Relaxed structures from a DFT study of Cl substituting for Ir at the Σ5 (310)[001] symmetric tilt grain boundary in CsCl-type IrAl

They can include metastable forms and reference structures, such as a clean host or a free molecule. Learned potentials proposed many of the starting structures, and made any amorphous part.

A periodic cell (Al78ClIr77), relaxed in r2SCAN with the first 24 atoms held:
156
Lattice="8.9808 0 0 0 9.4666 0 0 0 25.6128" pbc="T T T"
Al 1.497 4.186 0
Al 4.49 4.186 0
Al 7.484 4.186 0
Ir 0 9.082 0
Ir 2.994 9.082 0
Ir 5.987 9.082 0
Al 1.497 1.358 1.299
Al 4.49 1.358 1.299
Al 7.484 1.358 1.299
Ir 0 6.044 1.29
Ir 2.994 6.044 1.29
Ir 5.987 6.044 1.29
Al 1.497 7.976 1.957
Al 4.49 7.976 1.957
Al 7.484 7.976 1.957
Al 1.497 7.976 23.656
Al 4.49 7.976 23.656
Al 7.484 7.976 23.656
Al 1.497 1.358 24.313
Al 4.49 1.358 24.313
Al 7.484 1.358 24.313
Ir 0 6.044 24.323
Ir 2.994 6.044 24.323
Ir 5.987 6.044 24.323
Ir 0.001 3.26 2.091
Ir 2.995 3.26 2.09
Ir 5.988 3.26 2.09
Ir 0 0.38 3.061
Ir 2.995 0.389 3.079
Ir 5.987 0.389 3.078
Al 1.498 5.176 3.083
Al 4.491 5.176 3.084
Al 7.484 5.176 3.083
Al 1.498 2.354 3.989
Al 4.491 2.355 3.994
Al 7.484 2.354 3.989
Ir 0.001 7.082 4.05
Ir 2.994 7.082 4.051
Ir 5.987 7.082 4.051
Ir 0.001 4.236 4.991
Ir 2.994 4.236 4.99
Ir 5.989 4.236 4.99
Al 1.499 8.945 4.978
Al 4.491 8.947 4.985
Al 7.484 8.945 4.978
Ir 0.001 1.386 5.864
Ir 2.992 1.4 5.896
Ir 5.99 1.4 5.895
Al 1.496 6.147 5.922
Al 4.491 6.145 5.928
Al 7.487 6.147 5.922
Al 1.494 3.297 6.879
Al 4.492 3.304 6.878
Al 7.49 3.297 6.879
Ir 0.001 8.046 6.904
Ir 2.993 8.045 6.901
Ir 5.99 8.046 6.9
Al 1.486 0.499 7.811
Al 4.492 0.503 7.809
Al 7.498 0.499 7.811
Ir 0.001 5.209 7.815
Ir 2.985 5.204 7.817
Ir 5.998 5.205 7.817
Ir 0.002 2.388 8.731
Ir 2.997 2.367 8.743
Ir 5.988 2.367 8.743
Al 1.488 7.093 8.81
Al 4.492 7.068 8.802
Al 7.496 7.092 8.81
Al 4.492 4.27 9.705
Ir 3.009 9.036 9.704
Ir 5.976 9.036 9.704
Ir 0.002 9.105 9.749
Al 1.432 4.25 9.796
Al 7.552 4.25 9.796
Al 1.608 1.46 10.748
Al 7.376 1.459 10.747
Ir 0.002 6.17 10.706
Ir 2.995 6.172 10.713
Ir 5.989 6.171 10.713
Al 4.492 1.477 10.847
Ir 3.01 3.427 11.497
Ir 5.975 3.426 11.496
Al 1.524 8.063 11.494
Al 4.493 8.086 11.506
Al 7.461 8.063 11.494
Cl 0 2.567 12.04
Ir 0.002 0.093 12.836
Ir 2.991 0.388 12.796
Ir 5.994 0.388 12.795
Al 1.464 5.303 12.801
Al 4.492 5.3 12.83
Al 7.521 5.303 12.8
Ir 0.001 3.54 14.142
Ir 2.962 3.458 14.075
Ir 6.021 3.46 14.074
Al 1.514 8.068 14.122
Al 4.491 8.129 14.108
Al 7.468 8.069 14.122
Al 4.492 1.527 14.72
Al 1.5 1.497 14.764
Al 7.483 1.498 14.765
Ir 3.003 6.221 14.918
Ir 5.978 6.221 14.918
Ir 0 6.226 14.978
Al 1.515 4.326 15.934
Al 4.491 4.291 15.88
Al 7.467 4.327 15.934
Ir 0.001 9.098 15.879
Ir 2.999 9.093 15.891
Ir 5.983 9.093 15.891
Al 1.501 7.132 16.822
Al 4.491 7.126 16.812
Al 7.481 7.132 16.822
Ir 0.001 2.399 16.86
Ir 2.994 2.395 16.852
Ir 5.988 2.395 16.852
Al 1.493 0.526 17.787
Al 4.491 0.527 17.791
Al 7.488 0.526 17.786
Ir 0.001 5.238 17.834
Ir 3.001 5.241 17.813
Ir 5.981 5.241 17.813
Al 1.5 3.323 18.73
Al 4.49 3.32 18.727
Al 7.481 3.323 18.73
Ir 0 8.078 18.715
Ir 2.995 8.075 18.715
Ir 5.987 8.075 18.716
Ir 0 1.424 19.71
Ir 2.993 1.421 19.71
Ir 5.988 1.421 19.71
Al 1.499 6.171 19.706
Al 4.49 6.172 19.707
Al 7.482 6.171 19.706
Ir 0 4.251 20.63
Ir 2.994 4.253 20.624
Ir 5.987 4.252 20.624
Al 1.497 8.97 20.63
Al 4.491 8.97 20.631
Al 7.484 8.97 20.63
Al 1.498 2.368 21.619
Al 4.49 2.368 21.618
Al 7.484 2.368 21.619
Ir 0 7.1 21.566
Ir 2.993 7.1 21.567
Ir 5.987 7.1 21.567
Ir 0 0.399 22.53
Ir 2.993 0.398 22.531
Ir 5.987 0.399 22.532
Al 1.497 5.182 22.53
Al 4.49 5.183 22.529
Al 7.484 5.183 22.53
Ir 0 3.262 23.524
Ir 2.994 3.263 23.523
Ir 5.987 3.263 23.523

A periodic cell (Al78ClIr77), relaxed in r2SCAN with the first 24 atoms held:
156
Lattice="8.9808 0 0 0 9.4666 0 0 0 25.6128" pbc="T T T"
Al 1.497 4.186 0
Al 4.49 4.186 0
Al 7.484 4.186 0
Ir 0 9.082 0
Ir 2.994 9.082 0
Ir 5.987 9.082 0
Al 1.497 1.358 1.299
Al 4.49 1.358 1.299
Al 7.484 1.358 1.299
Ir 0 6.044 1.29
Ir 2.994 6.044 1.29
Ir 5.987 6.044 1.29
Al 1.497 7.976 1.957
Al 4.49 7.976 1.957
Al 7.484 7.976 1.957
Al 1.497 7.976 23.656
Al 4.49 7.976 23.656
Al 7.484 7.976 23.656
Al 1.497 1.358 24.313
Al 4.49 1.358 24.313
Al 7.484 1.358 24.313
Ir 0 6.044 24.323
Ir 2.994 6.044 24.323
Ir 5.987 6.044 24.323
Ir 0.001 3.262 2.086
Ir 2.995 3.262 2.087
Ir 5.989 3.262 2.087
Ir 0 0.4 3.081
Ir 2.993 0.396 3.075
Ir 5.988 0.395 3.074
Al 1.496 5.18 3.077
Al 4.491 5.18 3.078
Al 7.485 5.18 3.077
Al 1.496 2.365 3.988
Al 4.491 2.363 3.987
Al 7.486 2.365 3.988
Ir 0 7.093 4.031
Ir 2.994 7.094 4.038
Ir 5.987 7.094 4.038
Ir 0 4.247 4.982
Ir 2.992 4.249 4.979
Ir 5.989 4.249 4.979
Al 1.495 8.96 4.973
Al 4.491 8.961 4.974
Al 7.486 8.96 4.973
Ir 0 1.42 5.903
Ir 2.991 1.414 5.887
Ir 5.99 1.414 5.887
Al 1.496 6.165 5.899
Al 4.491 6.167 5.899
Al 7.485 6.165 5.899
Al 1.496 3.317 6.876
Al 4.491 3.321 6.858
Al 7.485 3.317 6.877
Ir 0 8.052 6.866
Ir 2.993 8.06 6.882
Ir 5.989 8.06 6.882
Al 1.489 0.506 7.806
Al 4.491 0.513 7.791
Al 7.493 0.506 7.806
Ir 0 5.234 7.797
Ir 2.995 5.232 7.789
Ir 5.987 5.232 7.79
Ir 3.004 2.388 8.724
Ir 5.978 2.387 8.725
Ir 0.001 2.402 8.765
Al 1.483 7.124 8.8
Al 4.491 7.103 8.781
Al 7.498 7.124 8.8
Al 1.515 4.33 9.688
Al 4.491 4.283 9.708
Al 7.467 4.33 9.689
Ir 0.001 9.09 9.709
Ir 3.017 9.065 9.683
Ir 5.965 9.064 9.682
Al 1.581 1.476 10.722
Al 7.402 1.477 10.722
Ir 3.007 6.199 10.684
Ir 5.974 6.198 10.685
Ir 0 6.268 10.744
Al 4.49 1.484 10.885
Ir 2.982 3.425 11.507
Ir 5.999 3.423 11.508
Ir 0.001 3.546 11.465
Al 1.542 8.142 11.502
Al 4.492 8.094 11.508
Al 7.441 8.142 11.502
Ir 3.031 0.322 12.808
Ir 5.952 0.322 12.809
Cl 0.001 1.577 12.802
Al 1.528 5.317 12.806
Al 4.492 5.286 12.807
Al 7.455 5.316 12.806
Ir 2.983 3.428 14.106
Ir 6 3.428 14.107
Ir 0.001 3.543 14.146
Al 1.541 8.142 14.112
Al 4.491 8.094 14.106
Al 7.442 8.143 14.112
Al 4.492 1.487 14.727
Al 1.582 1.477 14.89
Al 7.402 1.478 14.89
Ir 3.007 6.202 14.93
Ir 5.975 6.201 14.93
Ir 0.001 6.266 14.87
Al 1.514 4.33 15.925
Al 4.491 4.286 15.906
Al 7.469 4.33 15.925
Ir 0.002 9.09 15.904
Ir 3.017 9.067 15.931
Ir 5.966 9.067 15.931
Ir 0.001 2.402 16.849
Al 1.484 7.125 16.813
Al 4.491 7.104 16.832
Al 7.499 7.125 16.813
Ir 3.005 2.389 16.889
Ir 5.979 2.389 16.889
Al 1.489 0.507 17.807
Al 4.491 0.514 17.822
Al 7.493 0.507 17.807
Ir 0.001 5.236 17.817
Ir 2.996 5.234 17.824
Ir 5.988 5.234 17.824
Al 1.497 3.318 18.737
Al 7.485 3.318 18.737
Ir 0.001 8.053 18.747
Ir 2.993 8.062 18.731
Ir 5.989 8.062 18.731
Al 4.491 3.322 18.755
Ir 0 1.42 19.71
Ir 2.991 1.415 19.726
Ir 5.991 1.415 19.726
Al 1.497 6.165 19.714
Al 4.491 6.167 19.714
Al 7.486 6.165 19.714
Ir 0 4.247 20.631
Ir 2.992 4.249 20.634
Ir 5.989 4.249 20.633
Al 1.495 8.96 20.64
Al 4.491 8.961 20.638
Al 7.486 8.96 20.64
Al 1.496 2.365 21.625
Al 4.491 2.364 21.626
Al 7.486 2.365 21.625
Ir 0 7.093 21.582
Ir 2.994 7.095 21.574
Ir 5.987 7.094 21.574
Ir 0 0.4 22.532
Ir 2.993 0.395 22.538
Ir 5.988 0.395 22.538
Al 1.496 5.18 22.536
Al 4.491 5.18 22.535
Al 7.485 5.18 22.536
Ir 0 3.261 23.528
Ir 2.994 3.261 23.526
Ir 5.988 3.261 23.526

A periodic cell (Al78ClIr77), relaxed in r2SCAN with the first 24 atoms held:
156
Lattice="8.9808 0 0 0 9.4666 0 0 0 25.6128" pbc="T T T"
Al 1.497 4.186 0
Al 4.49 4.186 0
Al 7.484 4.186 0
Ir 0 9.082 0
Ir 2.994 9.082 0
Ir 5.987 9.082 0
Al 1.497 1.358 1.299
Al 4.49 1.358 1.299
Al 7.484 1.358 1.299
Ir 0 6.044 1.29
Ir 2.994 6.044 1.29
Ir 5.987 6.044 1.29
Al 1.497 7.976 1.957
Al 4.49 7.976 1.957
Al 7.484 7.976 1.957
Al 1.497 7.976 23.656
Al 4.49 7.976 23.656
Al 7.484 7.976 23.656
Al 1.497 1.358 24.313
Al 4.49 1.358 24.313
Al 7.484 1.358 24.313
Ir 0 6.044 24.323
Ir 2.994 6.044 24.323
Ir 5.987 6.044 24.323
Ir 2.988 3.269 2.082
Ir 5.984 3.27 2.087
Ir 8.976 3.27 2.08
Ir 2.987 0.407 3.073
Ir 5.98 0.408 3.076
Ir 8.974 0.408 3.072
Al 1.491 5.193 3.081
Al 4.484 5.192 3.084
Al 7.474 5.194 3.083
Al 1.486 2.383 3.982
Al 4.479 2.385 3.987
Al 7.471 2.383 3.986
Ir 2.98 7.109 4.038
Ir 5.973 7.11 4.034
Ir 8.968 7.112 4.037
Ir 2.976 4.273 4.984
Ir 5.97 4.273 4.988
Ir 8.966 4.27 4.973
Al 1.483 8.984 4.971
Al 4.469 8.98 4.977
Al 7.47 8.984 4.974
Ir 2.973 1.449 5.881
Ir 5.966 1.448 5.886
Ir 8.965 1.45 5.877
Al 1.472 6.19 5.912
Al 4.466 6.187 5.917
Al 7.468 6.19 5.906
Al 1.475 3.359 6.88
Al 4.46 3.357 6.887
Al 7.467 3.353 6.876
Ir 2.957 8.088 6.881
Ir 5.963 8.09 6.86
Ir 8.966 8.104 6.871
Al 1.481 0.562 7.789
Al 4.451 0.559 7.783
Al 7.471 0.567 7.785
Ir 2.949 5.267 7.814
Ir 5.97 5.259 7.794
Ir 8.951 5.29 7.812
Ir 2.959 2.428 8.748
Ir 5.955 2.418 8.74
Ir 8.97 2.45 8.72
Al 4.425 7.148 8.759
Al 7.481 7.175 8.769
Al 1.399 7.123 8.891
Ir 5.947 9.109 9.638
Al 4.435 4.314 9.704
Al 7.492 4.3 9.7
Ir 2.981 9.117 9.68
Ir 8.973 9.165 9.666
Al 1.412 4.422 9.784
Ir 5.82 6.228 10.583
Ir 2.94 6.261 10.748
Al 1.503 1.496 10.847
Al 7.457 1.579 10.768
Al 4.481 1.502 10.86
Ir 0.008 3.369 11.503
Ir 2.974 3.43 11.516
Ir 5.969 3.461 11.512
Al 1.492 8.169 11.453
Al 4.48 8.182 11.495
Al 7.422 8.513 11.48
Cl 8.049 6.384 11.568
Al 4.528 5.278 12.811
Ir 0.062 0.331 12.9
Ir 3.035 0.428 12.877
Ir 6.002 0.454 12.938
Al 1.638 5.213 12.877
Al 7.462 4.931 13.149
Ir 0.084 3.331 14.126
Ir 3.048 3.355 14.122
Al 1.553 8.028 14.065
Al 4.541 8.059 14.093
Al 7.524 8.053 14.108
Ir 5.975 3.29 14.153
Al 1.55 1.415 14.821
Al 7.547 1.429 14.819
Al 4.488 1.404 14.863
Ir 0.081 6.147 14.93
Ir 6.033 6.148 14.923
Ir 3.063 6.151 14.942
Al 1.552 4.237 15.916
Al 4.524 4.238 15.928
Al 7.525 4.218 15.914
Ir 0.046 8.999 15.913
Ir 3.027 8.995 15.913
Ir 6.026 9.002 15.923
Al 1.534 7.051 16.827
Al 4.529 7.058 16.835
Al 7.526 7.05 16.818
Ir 0.04 2.324 16.884
Ir 3.026 2.323 16.892
Ir 6.02 2.319 16.894
Al 1.526 0.457 17.81
Al 4.519 0.456 17.813
Al 7.52 0.458 17.806
Ir 0.029 5.175 17.819
Ir 3.024 5.176 17.83
Ir 6.02 5.179 17.818
Al 4.519 3.268 18.749
Al 7.511 3.268 18.745
Ir 0.026 8.015 18.729
Ir 3.019 8.015 18.73
Ir 6.017 8.017 18.729
Al 1.521 3.269 18.75
Ir 0.022 1.374 19.727
Ir 3.015 1.374 19.728
Ir 6.011 1.374 19.729
Al 1.517 6.124 19.712
Al 4.514 6.125 19.712
Al 7.507 6.124 19.71
Ir 0.017 4.216 20.634
Ir 3.011 4.216 20.636
Ir 6.005 4.217 20.633
Al 1.513 8.928 20.641
Al 4.508 8.928 20.64
Al 7.502 8.929 20.641
Al 1.51 2.34 21.627
Al 4.504 2.34 21.625
Al 7.497 2.34 21.626
Ir 0.014 7.069 21.572
Ir 3.007 7.069 21.571
Ir 6.002 7.069 21.571
Ir 0.007 0.378 22.54
Ir 3.001 0.378 22.539
Ir 5.994 0.378 22.54
Al 1.505 5.165 22.538
Al 4.498 5.165 22.538
Al 7.492 5.165 22.538
Ir 0.005 3.254 23.525
Ir 3.001 3.253 23.525
Ir 5.994 3.253 23.523

A periodic cell (Al78ClIr77), relaxed in r2SCAN with the first 24 atoms held:
156
Lattice="8.9808 0 0 0 9.4666 0 0 0 25.6128" pbc="T T T"
Al 1.497 4.186 0
Al 4.49 4.186 0
Al 7.484 4.186 0
Ir 0 9.082 0
Ir 2.994 9.082 0
Ir 5.987 9.082 0
Al 1.497 1.358 1.299
Al 4.49 1.358 1.299
Al 7.484 1.358 1.299
Ir 0 6.044 1.29
Ir 2.994 6.044 1.29
Ir 5.987 6.044 1.29
Al 1.497 7.976 1.957
Al 4.49 7.976 1.957
Al 7.484 7.976 1.957
Al 1.497 7.976 23.656
Al 4.49 7.976 23.656
Al 7.484 7.976 23.656
Al 1.497 1.358 24.313
Al 4.49 1.358 24.313
Al 7.484 1.358 24.313
Ir 0 6.044 24.323
Ir 2.994 6.044 24.323
Ir 5.987 6.044 24.323
Ir 0.001 3.265 2.086
Ir 2.993 3.264 2.087
Ir 5.989 3.264 2.087
Ir 0 0.402 3.077
Ir 2.994 0.399 3.079
Ir 5.987 0.399 3.079
Al 1.498 5.182 3.083
Al 4.491 5.184 3.083
Al 7.483 5.182 3.083
Al 1.494 2.369 3.995
Al 4.491 2.373 3.986
Al 7.487 2.369 3.995
Ir 0 7.093 4.01
Ir 2.996 7.098 4.041
Ir 5.985 7.098 4.041
Ir 0 4.253 4.987
Ir 2.998 4.256 4.989
Ir 5.984 4.256 4.989
Al 1.492 8.958 4.977
Al 4.49 8.961 4.986
Al 7.489 8.958 4.977
Ir 0 1.418 5.902
Ir 3.004 1.428 5.889
Ir 5.978 1.428 5.89
Al 1.492 6.177 5.905
Al 4.49 6.171 5.915
Al 7.489 6.177 5.905
Al 1.513 3.338 6.873
Al 4.491 3.331 6.908
Al 7.469 3.338 6.874
Ir 0 8.053 6.866
Ir 3.004 8.065 6.895
Ir 5.978 8.065 6.895
Al 1.538 0.498 7.765
Al 4.491 0.534 7.829
Al 7.444 0.499 7.766
Ir 0 5.264 7.804
Ir 2.989 5.257 7.813
Ir 5.994 5.257 7.813
Ir 0.001 2.52 8.688
Ir 2.982 2.398 8.771
Ir 5.999 2.397 8.771
Al 4.491 7.138 8.822
Al 1.448 7.173 8.829
Al 7.534 7.174 8.83
Al 1.505 4.329 9.742
Al 4.492 4.336 9.696
Al 7.477 4.329 9.741
Ir 3.009 9.075 9.719
Ir 5.974 9.075 9.72
Cl 0.007 0.403 9.82
Ir 2.994 6.247 10.719
Ir 5.988 6.247 10.719
Ir 0 6.207 10.761
Al 4.492 1.501 10.855
Al 1.654 1.547 11.063
Al 7.331 1.547 11.059
Ir 0.001 3.393 11.513
Ir 3.036 3.502 11.541
Ir 5.948 3.502 11.541
Al 4.492 8.15 11.515
Al 1.427 8.163 11.468
Al 7.556 8.164 11.467
Al 1.472 5.274 12.82
Al 4.493 5.337 12.825
Al 7.513 5.273 12.82
Ir 3.007 0.373 12.893
Ir 5.982 0.373 12.892
Ir 0.004 0.473 13.012
Ir 0.002 3.391 14.117
Ir 2.999 3.424 14.114
Ir 5.986 3.423 14.115
Al 1.485 8.112 14.118
Al 4.492 8.084 14.13
Al 7.5 8.112 14.118
Al 1.52 1.493 14.838
Al 4.492 1.487 14.802
Al 7.466 1.492 14.838
Ir 0.001 6.2 14.908
Ir 2.99 6.195 14.915
Ir 5.992 6.195 14.915
Al 1.491 4.283 15.903
Al 4.492 4.283 15.909
Al 7.493 4.283 15.904
Ir 0.002 9.046 15.947
Ir 2.998 9.056 15.916
Ir 5.987 9.056 15.915
Al 1.494 7.096 16.821
Al 4.492 7.092 16.819
Al 7.49 7.096 16.821
Ir 0.002 2.373 16.885
Ir 2.996 2.37 16.88
Ir 5.989 2.37 16.88
Al 1.497 0.499 17.814
Al 4.492 0.5 17.808
Al 7.486 0.499 17.814
Ir 0.002 5.215 17.818
Ir 2.994 5.216 17.815
Ir 5.99 5.216 17.815
Al 1.498 3.304 18.743
Al 4.491 3.306 18.743
Al 7.485 3.304 18.743
Ir 0.001 8.047 18.736
Ir 2.995 8.05 18.723
Ir 5.987 8.05 18.723
Ir 0.001 1.405 19.727
Ir 2.995 1.404 19.724
Ir 5.988 1.404 19.725
Al 1.497 6.154 19.709
Al 4.491 6.153 19.706
Al 7.485 6.154 19.709
Ir 0 4.239 20.632
Ir 2.994 4.24 20.631
Ir 5.987 4.24 20.631
Al 1.497 8.951 20.639
Al 4.491 8.951 20.636
Al 7.485 8.951 20.639
Al 1.498 2.358 21.626
Al 4.491 2.358 21.625
Al 7.485 2.358 21.626
Ir 0 7.087 21.572
Ir 2.994 7.087 21.569
Ir 5.987 7.087 21.569
Ir 0 0.391 22.537
Ir 2.994 0.39 22.537
Ir 5.987 0.39 22.538
Al 1.497 5.177 22.535
Al 4.491 5.177 22.534
Al 7.485 5.177 22.535
Ir 0.001 3.26 23.527
Ir 2.995 3.26 23.526
Ir 5.988 3.26 23.526

A slab (Al78ClIr77), relaxed in r2SCAN with the first 24 atoms held:
156
Lattice="8.9808 0 0 0 9.4666 0 0 0 38.58" pbc="T T F"
Al 1.499 7.913 16.852
Al 4.492 7.913 16.852
Al 7.486 7.913 16.852
Al 1.499 1.309 17.515
Al 4.492 1.309 17.515
Al 7.486 1.309 17.515
Ir 0.002 5.98 17.542
Ir 2.995 5.98 17.542
Ir 5.989 5.98 17.542
Al 1.499 4.112 18.808
Al 4.492 4.112 18.808
Al 7.486 4.112 18.808
Ir 0.002 9.014 18.815
Ir 2.995 9.014 18.815
Ir 5.989 9.014 18.815
Al 1.499 1.297 20.113
Al 4.492 1.297 20.113
Al 7.486 1.297 20.113
Ir 0.002 5.979 20.097
Ir 2.995 5.979 20.097
Ir 5.989 5.979 20.097
Al 1.499 7.908 20.777
Al 4.492 7.908 20.777
Al 7.486 7.908 20.777
Cl 0.006 6.342 5.146
Al 1.47 5.105 6.514
Al 4.495 5.076 6.465
Al 7.517 5.106 6.514
Ir 2.998 3.274 7.35
Ir 5.992 3.273 7.35
Ir 0.004 3.293 7.376
Al 4.494 1.312 8.049
Al 1.542 1.332 8.076
Al 7.447 1.332 8.077
Ir 2.995 6.14 8.188
Ir 5.992 6.138 8.19
Al 1.485 4.296 9.114
Al 4.494 4.263 9.121
Al 7.503 4.296 9.115
Ir 2.985 8.973 9.109
Ir 6.003 8.972 9.107
Ir 0.004 9.061 9.141
Al 1.416 7.076 9.873
Al 7.572 7.075 9.873
Al 4.494 7.115 10.002
Ir 2.996 2.345 10.106
Ir 5.992 2.344 10.105
Ir 0.003 2.362 10.128
Al 1.51 0.42 10.948
Al 4.494 0.411 10.918
Al 7.477 0.42 10.947
Ir 0.003 5.196 11.021
Ir 2.987 5.2 11.025
Ir 6 5.199 11.026
Al 1.502 3.271 11.944
Al 4.494 3.281 11.931
Al 7.484 3.271 11.944
Ir 0.003 7.987 11.944
Ir 2.988 7.99 11.955
Ir 5.999 7.991 11.954
Ir 0.003 1.347 12.916
Ir 2.999 1.35 12.909
Ir 5.987 1.35 12.91
Al 1.499 6.112 12.905
Al 4.493 6.113 12.897
Al 7.487 6.112 12.905
Ir 2.996 4.195 13.835
Ir 5.99 4.195 13.836
Al 1.498 8.905 13.822
Al 4.493 8.902 13.815
Al 7.488 8.905 13.822
Ir 0.003 4.188 13.856
Al 1.502 2.296 14.805
Al 4.493 2.301 14.804
Al 7.484 2.296 14.806
Ir 0.002 7.038 14.79
Ir 2.996 7.037 14.793
Ir 5.989 7.038 14.793
Ir 0.002 0.337 15.745
Ir 2.997 0.337 15.741
Ir 5.988 0.337 15.742
Al 1.501 5.127 15.736
Al 4.493 5.126 15.734
Al 7.484 5.127 15.737
Ir 0.003 3.208 16.726
Ir 2.994 3.208 16.717
Ir 5.992 3.209 16.718
Ir 0.002 3.203 20.903
Ir 2.996 3.203 20.904
Ir 5.989 3.203 20.904
Ir 0.002 0.331 21.889
Ir 2.995 0.331 21.89
Ir 5.989 0.331 21.889
Al 1.499 5.12 21.896
Al 4.492 5.121 21.896
Al 7.485 5.12 21.896
Al 1.499 2.296 22.81
Al 4.492 2.296 22.81
Al 7.486 2.296 22.81
Ir 0.002 7.029 22.852
Ir 2.995 7.03 22.853
Ir 5.989 7.029 22.853
Ir 0.002 4.183 23.788
Ir 2.996 4.183 23.789
Ir 5.989 4.183 23.789
Al 1.499 8.89 23.807
Al 4.492 8.89 23.808
Al 7.486 8.89 23.807
Ir 0.002 1.346 24.708
Ir 2.996 1.346 24.708
Ir 5.989 1.346 24.708
Al 1.499 6.098 24.734
Al 4.492 6.098 24.734
Al 7.486 6.098 24.734
Al 1.499 3.26 25.683
Al 4.493 3.26 25.683
Al 7.486 3.26 25.683
Ir 0.002 7.981 25.702
Ir 2.995 7.982 25.703
Ir 5.989 7.981 25.702
Ir 0.002 5.151 26.604
Ir 2.996 5.151 26.605
Ir 5.989 5.151 26.605
Al 1.499 0.422 26.65
Al 4.493 0.422 26.651
Al 7.486 0.422 26.65
Ir 0.003 2.34 27.536
Ir 2.996 2.34 27.537
Ir 5.99 2.34 27.537
Al 1.499 7.039 27.66
Al 4.493 7.039 27.66
Al 7.486 7.039 27.66
Ir 0.003 8.966 28.494
Ir 2.996 8.966 28.494
Ir 5.99 8.966 28.494
Al 1.499 4.286 28.591
Al 4.493 4.286 28.591
Al 7.486 4.286 28.591
Al 1.499 1.416 29.47
Al 4.493 1.416 29.47
Al 7.487 1.416 29.47
Ir 0.002 6.162 29.474
Ir 2.995 6.162 29.474
Ir 5.989 6.162 29.474
Ir 0.003 3.306 30.367
Ir 2.996 3.306 30.367
Ir 5.99 3.306 30.367
Al 1.5 7.923 30.558
Al 4.493 7.923 30.558
Al 7.487 7.923 30.558
Ir 0.004 0.408 31.243
Ir 2.997 0.408 31.243
Ir 5.991 0.408 31.243
Al 1.5 2.236 32.082
Al 4.494 2.236 32.082
Al 7.487 2.236 32.082
